Relaxed structures from a DFT study of the reaction GeH4(g) → GeH3* + H* (dissociative adsorption; GeH3 goes to the Ge atom and H to the Si atom) at the two atoms of one dimer (bare Ge and bare Si) on clean Ge(001)-2×1

They can include metastable forms and reference structures, such as a clean host or a free molecule. Learned potentials proposed many of the starting structures, and made any amorphous part.

A slab (Ge112H36Si), relaxed in r2SCAN+rVV10 with the first 64 atoms held:
149
Lattice="16.001 0 0 0 16.001 0 0 0 25" pbc="T T F"
H 2 0.829 6
H 6 0.829 6
H 10.001 0.829 6
H 14.001 0.829 6
H 2 3.171 6
H 6 3.171 6
H 10.001 3.171 6
H 14.001 3.171 6
H 2 4.829 6
H 6 4.829 6
H 10.001 4.829 6
H 14.001 4.829 6
H 2 7.171 6
H 6 7.171 6
H 10.001 7.171 6
H 14.001 7.171 6
H 2 8.83 6
H 6 8.83 6
H 10.001 8.83 6
H 14.001 8.83 6
H 2 11.172 6
H 6 11.172 6
H 10.001 11.172 6
H 14.001 11.172 6
H 2 12.83 6
H 6 12.83 6
H 10.001 12.83 6
H 14.001 12.83 6
H 2 15.172 6
H 6 15.172 6
H 10.001 15.172 6
H 14.001 15.172 6
Ge 2 2 7
Ge 6 2 7
Ge 10.001 2 7
Ge 14.001 2 7
Ge 2 6 7
Ge 6 6 7
Ge 10.001 6 7
Ge 14.001 6 7
Ge 2 10.001 7
Ge 6 10.001 7
Ge 10.001 10.001 7
Ge 14.001 10.001 7
Ge 2 14.001 7
Ge 6 14.001 7
Ge 10.001 14.001 7
Ge 14.001 14.001 7
Ge 0 2 8.414
Ge 4 2 8.414
Ge 8.001 2 8.414
Ge 12.001 2 8.414
Ge 0 6 8.414
Ge 4 6 8.414
Ge 8.001 6 8.414
Ge 12.001 6 8.414
Ge 0 10.001 8.414
Ge 4 10.001 8.414
Ge 8.001 10.001 8.414
Ge 12.001 10.001 8.414
Ge 0 14.001 8.414
Ge 4 14.001 8.414
Ge 8.001 14.001 8.414
Ge 12.001 14.001 8.414
Ge 4.016 0 9.826
Ge 7.941 0 9.826
Ge 12.013 0 9.825
Ge 15.937 0 9.825
Ge 4.064 4.001 9.825
Ge 7.986 3.998 9.82
Ge 12.063 4 9.824
Ge 15.985 4.002 9.828
Ge 4.014 8 9.825
Ge 7.937 8 9.818
Ge 12.013 8 9.823
Ge 15.939 8.001 9.822
Ge 4.065 12 9.825
Ge 7.986 12.004 9.82
Ge 12.063 12.001 9.824
Ge 15.985 12 9.828
Ge 1.968 0 11.145
Ge 2.032 4.001 11.146
Ge 10.027 3.998 11.139
Ge 1.968 8 11.144
Ge 9.964 8 11.136
Ge 2.032 12.002 11.146
Ge 10.027 12.008 11.138
Ge 9.972 0 11.152
Ge 5.974 0 11.332
Ge 13.969 -0.001 11.332
Ge 6.035 3.999 11.329
Ge 14.028 4.004 11.336
Ge 5.973 8 11.325
Ge 13.974 8 11.325
Ge 6.035 12.001 11.329
Ge 14.028 11.996 11.336
Ge 2.001 2 12.535
Ge 10.005 2.003 12.536
Ge 2.002 6.002 12.537
Ge 10.004 5.995 12.514
Ge 2.002 10 12.534
Ge 10.001 10.009 12.507
Ge 2.002 14.002 12.536
Ge 10.006 14 12.54
Ge 6.008 2 12.794
Ge 13.998 2.001 12.794
Ge 6.017 6.002 12.786
Ge 13.993 6.009 12.795
Ge 6.017 9.999 12.788
Ge 13.993 9.991 12.796
Ge 6.007 14 12.792
Ge 13.999 13.999 12.793
Ge 0.086 1.867 14.129
Ge 8.096 1.872 14.133
Ge 3.917 2.129 14.127
Ge 11.913 2.138 14.137
Ge 3.928 5.864 14.12
Ge 11.882 5.918 14.103
Ge 0.087 6.125 14.132
Ge 8.109 6.137 14.121
Ge 0.088 9.871 14.131
Ge 8.111 9.862 14.119
Ge 3.926 10.138 14.119
Ge 11.877 10.083 14.094
Ge 3.918 13.873 14.128
Ge 11.917 13.86 14.141
Ge 0.086 14.128 14.129
Ge 8.094 14.126 14.135
Ge 3.018 0 14.916
Ge 11.017 -0.001 14.923
Ge 0.988 3.995 14.915
Ge 8.996 4.007 14.908
Ge 3.052 8 14.901
Ge 0.987 12.001 14.916
Ge 8.996 11.992 14.908
Si 11.058 8.002 14.982
Ge 8.627 -0.001 15.742
Ge 3.38 4.001 15.738
Ge 11.383 4.037 15.728
Ge 0.672 7.998 15.726
Ge 8.666 8.001 15.748
Ge 3.38 12.001 15.738
Ge 11.384 11.958 15.727
Ge 0.627 15.998 15.741
H 13.812 9.254 16.62
H 11.652 8.016 16.678
H 13.765 6.711 16.789
Ge 13.169 8.03 17.234
H 12.975 8.134 18.738

A slab (Ge112H36Si), relaxed in r2SCAN+rVV10 with the first 64 atoms held:
149
Lattice="16.001 0 0 0 16.001 0 0 0 25" pbc="T T F"
H 2 0.829 6
H 6 0.829 6
H 10.001 0.829 6
H 14.001 0.829 6
H 2 3.171 6
H 6 3.171 6
H 10.001 3.171 6
H 14.001 3.171 6
H 2 4.829 6
H 6 4.829 6
H 10.001 4.829 6
H 14.001 4.829 6
H 2 7.171 6
H 6 7.171 6
H 10.001 7.171 6
H 14.001 7.171 6
H 2 8.83 6
H 6 8.83 6
H 10.001 8.83 6
H 14.001 8.83 6
H 2 11.172 6
H 6 11.172 6
H 10.001 11.172 6
H 14.001 11.172 6
H 2 12.83 6
H 6 12.83 6
H 10.001 12.83 6
H 14.001 12.83 6
H 2 15.172 6
H 6 15.172 6
H 10.001 15.172 6
H 14.001 15.172 6
Ge 2 2 7
Ge 6 2 7
Ge 10.001 2 7
Ge 14.001 2 7
Ge 2 6 7
Ge 6 6 7
Ge 10.001 6 7
Ge 14.001 6 7
Ge 2 10.001 7
Ge 6 10.001 7
Ge 10.001 10.001 7
Ge 14.001 10.001 7
Ge 2 14.001 7
Ge 6 14.001 7
Ge 10.001 14.001 7
Ge 14.001 14.001 7
Ge 0 2 8.414
Ge 4 2 8.414
Ge 8.001 2 8.414
Ge 12.001 2 8.414
Ge 0 6 8.414
Ge 4 6 8.414
Ge 8.001 6 8.414
Ge 12.001 6 8.414
Ge 0 10.001 8.414
Ge 4 10.001 8.414
Ge 8.001 10.001 8.414
Ge 12.001 10.001 8.414
Ge 0 14.001 8.414
Ge 4 14.001 8.414
Ge 8.001 14.001 8.414
Ge 12.001 14.001 8.414
Ge 4.016 0 9.827
Ge 7.94 0 9.825
Ge 12.011 0 9.825
Ge 15.935 0 9.825
Ge 4.065 4.001 9.825
Ge 7.986 3.997 9.82
Ge 12.063 4 9.824
Ge 15.985 4.002 9.827
Ge 4.014 8 9.825
Ge 7.935 8.001 9.818
Ge 12.013 8 9.822
Ge 15.939 8.001 9.821
Ge 4.066 12 9.825
Ge 7.987 12.004 9.82
Ge 12.062 12.001 9.824
Ge 15.985 12 9.827
Ge 1.967 -0.001 11.143
Ge 2.033 4.003 11.145
Ge 10.027 3.995 11.138
Ge 1.968 7.999 11.143
Ge 9.964 8.002 11.134
Ge 2.033 11.998 11.144
Ge 10.028 12.008 11.139
Ge 9.97 15.999 11.151
Ge 5.974 0 11.333
Ge 13.968 -0.001 11.332
Ge 6.035 4 11.329
Ge 14.028 4.005 11.335
Ge 5.973 8.001 11.327
Ge 13.974 8.001 11.324
Ge 6.036 12 11.33
Ge 14.027 11.996 11.336
Ge 2.001 2.001 12.531
Ge 10.005 2 12.537
Ge 2.003 6.002 12.538
Ge 10.002 5.994 12.507
Ge 2.003 9.997 12.536
Ge 10.002 10.008 12.508
Ge 2 13.999 12.534
Ge 10.005 14 12.542
Ge 6.009 2.001 12.794
Ge 13.997 2.002 12.793
Ge 6.017 6.002 12.788
Ge 13.994 6.01 12.794
Ge 6.019 9.999 12.789
Ge 13.993 9.992 12.796
Ge 6.01 14 12.793
Ge 13.996 13.999 12.793
Ge 0.087 1.87 14.126
Ge 8.096 1.87 14.135
Ge 3.917 2.131 14.123
Ge 11.915 2.139 14.139
Ge 3.928 5.865 14.121
Ge 11.878 5.92 14.094
Ge 0.087 6.13 14.133
Ge 8.11 6.139 14.118
Ge 0.088 9.869 14.131
Ge 8.111 9.863 14.12
Ge 3.928 10.138 14.12
Ge 11.877 10.087 14.096
Ge 3.918 13.872 14.124
Ge 11.916 13.862 14.143
Ge 0.084 14.128 14.127
Ge 8.094 14.128 14.138
Ge 3.017 0 14.909
Ge 11.019 0.001 14.928
Ge 0.987 3.998 14.914
Ge 8.997 4.007 14.904
Ge 3.052 8.002 14.902
Ge 0.986 12.001 14.915
Ge 8.998 11.994 14.91
Si 11.059 8.002 14.983
Ge 0.627 -0.001 15.736
Ge 8.628 0 15.748
Ge 3.38 4 15.738
Ge 11.384 4.042 15.722
Ge 0.675 8 15.729
Ge 8.664 8 15.749
Ge 3.38 12.001 15.738
Ge 11.384 11.961 15.728
H 13.814 6.737 16.651
H 11.672 8.002 16.666
H 13.798 9.288 16.681
Ge 13.197 8.003 17.207
H 13.019 7.984 18.717
